Relaxed structures: I41/amd YSi2(001) on Fm-3m PbTe(100)

5 cells of YSi2(001) on 4 of PbTe(100), with [120] along [011]; the film is strained by +4.1% and +4.1% in the plane and −6.4% along its normal. The learned potential PET-MAD placed the film on the substrate, for up to three pairs of terminations. DFT then relaxed up to 6 Å on each side of the interface, with the rest of the substrate held and the rest of the film rigid, and the same atoms of each slab alone.

The interface (28 Pb, 40 Si, 28 Te and 20 Y atoms), relaxed in r2SCAN+rVV10:
116
Lattice="9.2034 0 0 0 9.2034 0 0 0 48" pbc="T T F"
Te 2.296 2.303 6.622
Te 6.898 2.303 6.622
Te 2.296 6.905 6.622
Te 6.898 6.905 6.622
Pb 4.596 0.011 6.772
Pb 9.198 0.011 6.772
Pb 4.596 4.613 6.772
Pb 9.198 4.613 6.772
Pb 2.304 2.302 9.744
Pb 6.905 2.302 9.744
Pb 2.304 6.903 9.744
Pb 6.905 6.903 9.744
Te 0 4.597 9.843
Te 4.601 4.597 9.843
Te 0 9.199 9.843
Te 4.601 9.199 9.843
Pb 0 0 13.137
Pb 4.602 0 13.137
Te 2.301 2.301 13.137
Te 6.902 2.301 13.137
Pb 0 4.602 13.137
Pb 4.602 4.602 13.137
Te 2.301 6.902 13.137
Te 6.902 6.902 13.137
Te 0 0 16.39
Te 4.602 0 16.39
Pb 2.301 2.301 16.39
Pb 6.902 2.301 16.39
Te 0 4.602 16.39
Te 4.602 4.602 16.39
Pb 2.301 6.902 16.39
Pb 6.902 6.902 16.39
Pb 0 0 19.644
Pb 4.602 0 19.644
Te 2.301 2.301 19.644
Te 6.902 2.301 19.644
Pb 0 4.602 19.644
Pb 4.602 4.602 19.644
Te 2.301 6.902 19.644
Te 6.902 6.902 19.644
Te 0.007 4.6 22.83
Te 0.002 0.001 22.911
Pb 2.314 2.299 22.91
Pb 6.903 2.297 22.91
Te 4.605 4.602 22.935
Pb 2.292 6.913 22.918
Pb 6.898 6.891 22.914
Te 4.609 9.2 23.101
Pb 9.198 4.577 25.973
Te 6.976 2.269 26.071
Te 2.337 2.359 26.082
Te 6.897 6.831 26.088
Te 2.236 6.933 26.089
Pb 0.012 0.001 26.298
Pb 4.615 4.607 26.341
Pb 4.591 9.169 26.256
Si 1.97 0.954 28.753
Si 5.58 2.739 28.757
Si 3.764 6.522 28.768
Si 7.355 8.308 28.76
Si 0.081 4.632 28.88
Y 8.347 1.878 29.841
Y 0.998 7.39 29.81
Y 2.832 3.697 29.885
Y 6.515 5.562 29.872
Y 4.668 0.03 29.978
Si 1.915 0.919 31.043
Si 5.617 2.835 31.039
Si 3.727 6.43 31.044
Si 7.433 8.344 31.044
Si 0.066 4.628 31.122
Si 6.518 0.978 32.209
Si 1 2.763 32.208
Si 4.673 4.63 32.214
Si 8.344 6.497 32.206
Si 2.819 8.284 32.209
Y 0.071 0.029 33.374
Y 3.751 1.871 33.367
Y 7.423 3.713 33.372
Y 1.917 5.55 33.37
Y 5.588 7.392 33.369
Si 6.512 0.949 34.505
Si 0.99 2.79 34.505
Si 4.671 4.63 34.505
Si 8.353 6.471 34.505
Si 2.831 8.312 34.505
Si 4.673 0.033 35.607
Si 8.354 1.874 35.607
Si 2.832 3.715 35.607
Si 6.513 5.555 35.607
Si 0.991 7.396 35.607
Y 1.91 0.949 36.728
Y 5.592 2.789 36.728
Y 0.07 4.63 36.728
Y 3.751 6.471 36.728
Y 7.433 8.311 36.728
Si 4.675 0.026 37.89
Si 8.356 1.866 37.89
Si 2.834 3.707 37.89
Si 6.515 5.548 37.89
Si 0.993 7.388 37.89
Si 0.078 0.028 39.057
Si 3.76 1.869 39.057
Si 7.441 3.709 39.057
Si 1.919 5.55 39.057
Si 5.6 7.391 39.057
Y 6.513 0.954 40.268
Y 0.991 2.794 40.268
Y 4.672 4.635 40.268
Y 8.354 6.476 40.268
Y 2.832 8.316 40.268
Si 0.067 0.034 41.33
Si 3.748 1.875 41.33
Si 7.429 3.716 41.33
Si 1.907 5.556 41.33
Si 5.589 7.397 41.33

The strained slab of I41/amd YSi2(001) alone (40 Si and 20 Y atoms), relaxed in r2SCAN+rVV10:
60
Lattice="9.2034 0 0 0 9.2034 0 0 0 25.6" pbc="T T F"
Si 1.909 0.952 6.551
Si 5.59 2.793 6.551
Si 0.068 4.634 6.551
Si 3.75 6.474 6.551
Si 7.431 8.315 6.551
Y 4.67 0.031 7.64
Y 8.352 1.872 7.64
Y 2.829 3.712 7.64
Y 6.511 5.553 7.64
Y 0.989 7.394 7.64
Si 1.911 0.95 8.808
Si 5.592 2.79 8.807
Si 0.07 4.631 8.807
Si 3.752 6.471 8.807
Si 7.433 8.312 8.807
Si 6.511 0.949 9.963
Si 0.99 2.79 9.963
Si 4.671 4.63 9.963
Si 8.352 6.471 9.963
Si 2.83 8.312 9.963
Y 0.069 0.031 11.125
Y 3.751 1.871 11.125
Y 7.432 3.712 11.125
Y 1.91 5.553 11.125
Y 5.591 7.393 11.125
Si 6.513 0.95 12.248
Si 0.991 2.791 12.248
Si 4.672 4.631 12.248
Si 8.353 6.472 12.248
Si 2.831 8.312 12.248
Si 4.673 0.034 13.351
Si 8.355 1.875 13.351
Si 2.833 3.715 13.351
Si 6.514 5.556 13.351
Si 0.992 7.397 13.351
Y 1.911 0.949 14.472
Y 5.592 2.79 14.472
Y 0.07 4.631 14.472
Y 3.752 6.471 14.472
Y 7.433 8.312 14.472
Si 4.675 0.026 15.634
Si 8.357 1.867 15.634
Si 2.835 3.708 15.634
Si 6.516 5.548 15.634
Si 0.994 7.389 15.634
Si 0.079 0.029 16.8
Si 3.76 1.87 16.8
Si 7.442 3.71 16.8
Si 1.92 5.551 16.8
Si 5.601 7.392 16.8
Y 6.514 0.955 18.012
Y 0.992 2.795 18.012
Y 4.673 4.636 18.012
Y 8.354 6.476 18.012
Y 2.832 8.317 18.012
Si 0.067 0.035 19.073
Si 3.748 1.876 19.073
Si 7.43 3.716 19.073
Si 1.908 5.557 19.073
Si 5.589 7.398 19.073
